Relaxed structures: F-43m BAs(110) on Cmcm CaSO4(001)

4 cells of BAs(110) on 3 of CaSO4(001), with [1-10] along [100]; the film is strained by +2.7% and −3.0% in the plane and +0.7% along its normal. The learned potential PET-MAD placed the film on the substrate, for up to three pairs of terminations. DFT then relaxed up to 6 Å on each side of the interface, with the rest of the substrate held and the rest of the film rigid, and the same atoms of each slab alone.

The interface (56 As, 56 B, 18 Ca, 72 O and 18 S atoms), relaxed in r2SCAN+rVV10:
220
Lattice="5.1884 4.6169 0 -8.7568 4.6169 0 0 0 57.6" pbc="T T F"
O -0.79 0.873 6.712
O -4.899 5.49 6.712
O -0.25 5.49 6.712
S -1.405 1.568 7.842
O -1.118 3.028 7.823
O -6.996 6.07 7.829
O -2.348 6.07 7.829
O 2.3 6.07 7.829
S -5.513 6.185 7.842
S -0.864 6.185 7.842
O -5.226 7.645 7.823
O -0.578 7.645 7.823
Ca -3.51 3.932 7.932
Ca 1.138 3.932 7.932
Ca -2.97 8.549 7.932
O -0.857 0.959 9.087
O -4.965 5.576 9.087
O -0.317 5.576 9.087
O -3.259 3.661 10.2
O 1.389 3.661 10.2
O -2.719 8.278 10.2
Ca -0.611 0.687 11.377
O 1.666 1.557 11.392
S -2.673 3.002 11.389
S 1.976 3.002 11.389
O -5.85 3.141 11.393
O -1.202 3.141 11.393
O 3.447 3.141 11.393
Ca -4.719 5.303 11.377
Ca -0.071 5.303 11.377
O -2.442 6.174 11.392
O 2.206 6.174 11.392
S -2.133 7.619 11.389
O -3.267 3.671 12.565
O 1.382 3.671 12.565
O -2.727 8.288 12.565
O -0.842 0.946 13.691
O -4.95 5.563 13.691
O -0.302 5.563 13.691
S -1.429 1.606 14.871
O -5.771 3.049 14.871
O -1.122 3.049 14.871
Ca -3.495 3.927 14.871
Ca 1.154 3.927 14.871
O -7.006 6.086 14.871
O -2.358 6.086 14.871
O 2.291 6.086 14.871
S -5.538 6.223 14.871
S -0.889 6.223 14.871
O -5.23 7.666 14.871
Ca -2.955 8.544 14.871
O -0.842 0.946 16.051
O -4.95 5.563 16.051
O -0.302 5.563 16.051
O -3.267 3.671 17.177
O 1.382 3.671 17.177
O -2.727 8.288 17.177
Ca -0.614 0.69 18.357
O 1.662 1.568 18.357
S -2.679 3.011 18.357
S 1.969 3.011 18.357
O -5.859 3.148 18.357
O -1.211 3.148 18.357
O 3.438 3.148 18.357
Ca -4.722 5.307 18.357
Ca -0.074 5.307 18.357
O -2.446 6.185 18.357
O 2.202 6.185 18.357
S -2.139 7.628 18.357
O -3.267 3.671 19.536
O 1.382 3.671 19.536
O -2.727 8.288 19.536
O -0.842 0.946 20.663
O -4.95 5.563 20.663
O -0.302 5.563 20.663
S -1.439 1.619 21.836
O -5.775 3.062 21.826
O -1.13 3.064 21.831
Ca -3.505 3.941 21.846
Ca 1.149 3.934 21.827
O -7.017 6.094 21.831
O -2.369 6.094 21.828
O 2.278 6.097 21.832
S -5.545 6.233 21.842
S -0.899 6.236 21.834
O -5.235 7.678 21.83
Ca -2.964 8.556 21.821
O -0.852 0.959 23.023
O -4.96 5.576 23.032
O -0.311 5.576 23.022
O -3.28 3.697 24.144
O 1.402 3.658 24.088
O -2.7 8.268 24.061
Ca -0.621 0.708 25.283
O -2.998 1.593 25.342
S 1.951 3.042 25.325
O -1.224 3.172 25.341
O 3.435 3.161 25.349
Ca -4.715 5.309 25.341
Ca -0.063 5.305 25.27
S -2.168 7.67 25.308
O 1.66 1.582 25.351
S -2.708 3.053 25.354
O -5.874 3.168 25.355
O -2.455 6.212 25.356
O -2.808 8.391 26.412
O -3.296 3.716 26.522
O 1.335 3.736 26.452
As -0.65 3.322 28.826
As -6.302 4.505 28.824
As 1.981 5.663 28.826
As -3.725 6.797 28.824
B 0.026 5.212 29.337
B -3.067 8.687 29.337
B -2.598 2.936 29.352
B -5.664 6.382 29.37
As -0.471 0.546 30.706
B 0.065 2.554 30.692
As 2.115 2.863 30.711
B -5.609 3.71 30.69
As -3.563 4.02 30.712
B 2.66 4.863 30.692
B -3.017 6.017 30.691
As -0.956 6.314 30.694
B -2.77 3.129 32.418
As -0.71 3.425 32.395
As -6.385 4.577 32.395
B -0.174 5.436 32.417
As 1.886 5.734 32.395
B -5.849 6.59 32.419
As -3.788 6.888 32.395
B -3.255 8.899 32.422
As -0.47 0.545 34.102
B 0.062 2.558 34.103
As 2.124 2.853 34.102
B -5.614 3.712 34.103
As -3.551 4.008 34.102
B 2.656 4.866 34.103
B -3.019 6.021 34.103
As -0.957 6.316 34.102
B -2.776 3.135 35.805
As -0.714 3.43 35.805
As -6.389 4.585 35.805
B -0.182 5.444 35.805
As 1.881 5.739 35.805
B -5.857 6.598 35.805
As -3.795 6.893 35.805
B -3.263 8.906 35.805
As -0.47 0.545 37.507
B 0.062 2.558 37.508
As 2.124 2.853 37.507
B -5.614 3.712 37.508
As -3.551 4.008 37.507
B 2.656 4.866 37.508
B -3.019 6.021 37.508
As -0.957 6.316 37.507
B -2.776 3.135 39.21
As -0.714 3.43 39.209
As -6.389 4.585 39.209
B -0.182 5.444 39.21
As 1.881 5.739 39.209
B -5.857 6.598 39.21
As -3.795 6.893 39.209
B -3.263 8.906 39.21
As -0.47 0.545 40.912
B 0.062 2.558 40.913
As 2.124 2.853 40.912
B -5.614 3.712 40.913
As -3.551 4.008 40.912
B 2.656 4.866 40.913
B -3.019 6.021 40.913
As -0.957 6.316 40.912
B -2.776 3.135 42.615
As -0.714 3.43 42.614
As -6.389 4.585 42.614
B -0.182 5.444 42.615
As 1.881 5.739 42.614
B -5.857 6.598 42.615
As -3.795 6.893 42.614
B -3.263 8.906 42.615
As -0.47 0.545 44.317
B 0.062 2.558 44.317
As 2.124 2.853 44.317
B -5.614 3.712 44.317
As -3.551 4.008 44.317
B 2.656 4.866 44.317
B -3.019 6.021 44.317
As -0.957 6.316 44.317
B -2.776 3.135 46.02
As -0.714 3.43 46.019
As -6.389 4.585 46.019
B -0.182 5.444 46.02
As 1.881 5.739 46.019
B -5.857 6.598 46.02
As -3.795 6.893 46.019
B -3.263 8.906 46.02
As -0.465 0.541 47.721
B 0.066 2.554 47.702
As 2.129 2.849 47.721
B -5.609 3.708 47.702
As -3.546 4.004 47.721
B 2.661 4.862 47.702
B -3.015 6.017 47.702
As -0.952 6.312 47.721
B -2.774 3.137 49.439
As -0.721 3.443 49.417
As -6.396 4.597 49.417
B -0.18 5.445 49.439
As 1.873 5.751 49.417
B -5.855 6.6 49.439
As -3.802 6.905 49.417
B -3.261 8.908 49.439
B 0.247 2.352 50.773
B -5.429 3.506 50.773
B 2.841 4.661 50.773
B -2.834 5.815 50.773
As -0.404 0.475 51.291
As 2.19 2.784 51.291
As -3.486 3.938 51.291
As -0.892 6.247 51.291

The strained slab of F-43m BAs(110) alone (56 As and 56 B atoms), relaxed in r2SCAN+rVV10:
112
Lattice="5.1884 4.6169 0 -8.7568 4.6169 0 0 0 35.84" pbc="T T F"
As -0.638 3.348 6.669
As -6.313 4.502 6.669
As 1.957 5.657 6.669
As -3.719 6.811 6.669
B -2.584 2.924 7.21
B 0.01 5.232 7.21
B -5.666 6.387 7.209
B -3.072 8.696 7.209
B 0.061 2.563 8.544
B -5.614 3.717 8.545
B 2.655 4.872 8.545
B -3.02 6.026 8.545
As -0.479 0.558 8.565
As 2.116 2.866 8.565
As -3.559 4.02 8.565
As -0.966 6.329 8.565
B -2.771 3.136 10.278
As -0.712 3.433 10.251
As -6.388 4.588 10.251
B -0.177 5.444 10.278
As 1.882 5.742 10.251
B -5.853 6.599 10.278
As -3.793 6.896 10.251
B -3.259 8.907 10.278
As -0.473 0.552 11.96
B 0.059 2.565 11.961
As 2.121 2.861 11.96
B -5.616 3.72 11.961
As -3.554 4.015 11.96
B 2.653 4.874 11.961
B -3.022 6.028 11.961
As -0.96 6.323 11.96
B -2.779 3.142 13.663
As -0.716 3.438 13.662
As -6.392 4.592 13.662
B -0.184 5.451 13.663
As 1.878 5.746 13.662
B -5.86 6.605 13.663
As -3.797 6.901 13.662
B -3.266 8.914 13.663
As -0.473 0.552 15.365
B 0.059 2.565 15.366
As 2.121 2.861 15.365
B -5.616 3.72 15.366
As -3.554 4.015 15.365
B 2.653 4.874 15.366
B -3.022 6.028 15.366
As -0.96 6.323 15.365
B -2.779 3.142 17.068
As -0.716 3.438 17.067
As -6.392 4.592 17.067
B -0.184 5.451 17.068
As 1.878 5.746 17.067
B -5.86 6.605 17.068
As -3.797 6.901 17.067
B -3.266 8.914 17.068
As -0.473 0.552 18.77
B 0.059 2.565 18.77
As 2.121 2.861 18.77
B -5.616 3.72 18.77
As -3.554 4.015 18.77
B 2.653 4.874 18.77
B -3.022 6.028 18.77
As -0.96 6.323 18.77
B -2.779 3.142 20.473
As -0.716 3.438 20.472
As -6.392 4.592 20.472
B -0.184 5.451 20.473
As 1.878 5.746 20.472
B -5.86 6.605 20.473
As -3.797 6.901 20.472
B -3.266 8.914 20.473
As -0.473 0.552 22.174
B 0.059 2.565 22.175
As 2.121 2.861 22.174
B -5.616 3.72 22.175
As -3.554 4.015 22.174
B 2.653 4.874 22.175
B -3.022 6.028 22.175
As -0.96 6.323 22.174
B -2.779 3.142 23.878
As -0.716 3.438 23.877
As -6.392 4.592 23.877
B -0.184 5.451 23.878
As 1.878 5.746 23.877
B -5.86 6.605 23.878
As -3.797 6.901 23.877
B -3.266 8.914 23.878
As -0.468 0.548 25.579
B 0.064 2.561 25.56
As 2.126 2.857 25.579
B -5.612 3.715 25.56
As -3.549 4.011 25.579
B 2.658 4.87 25.56
B -3.017 6.024 25.56
As -0.955 6.319 25.579
B -2.777 3.144 27.297
As -0.723 3.45 27.275
As -6.399 4.604 27.275
B -0.182 5.453 27.297
As 1.871 5.758 27.275
B -5.858 6.607 27.297
As -3.805 6.913 27.275
B -3.264 8.915 27.297
B 0.244 2.359 28.63
B -5.431 3.514 28.63
B 2.838 4.668 28.63
B -2.837 5.822 28.63
As -0.407 0.483 29.149
As 2.187 2.791 29.149
As -3.488 3.945 29.149
As -0.894 6.254 29.149
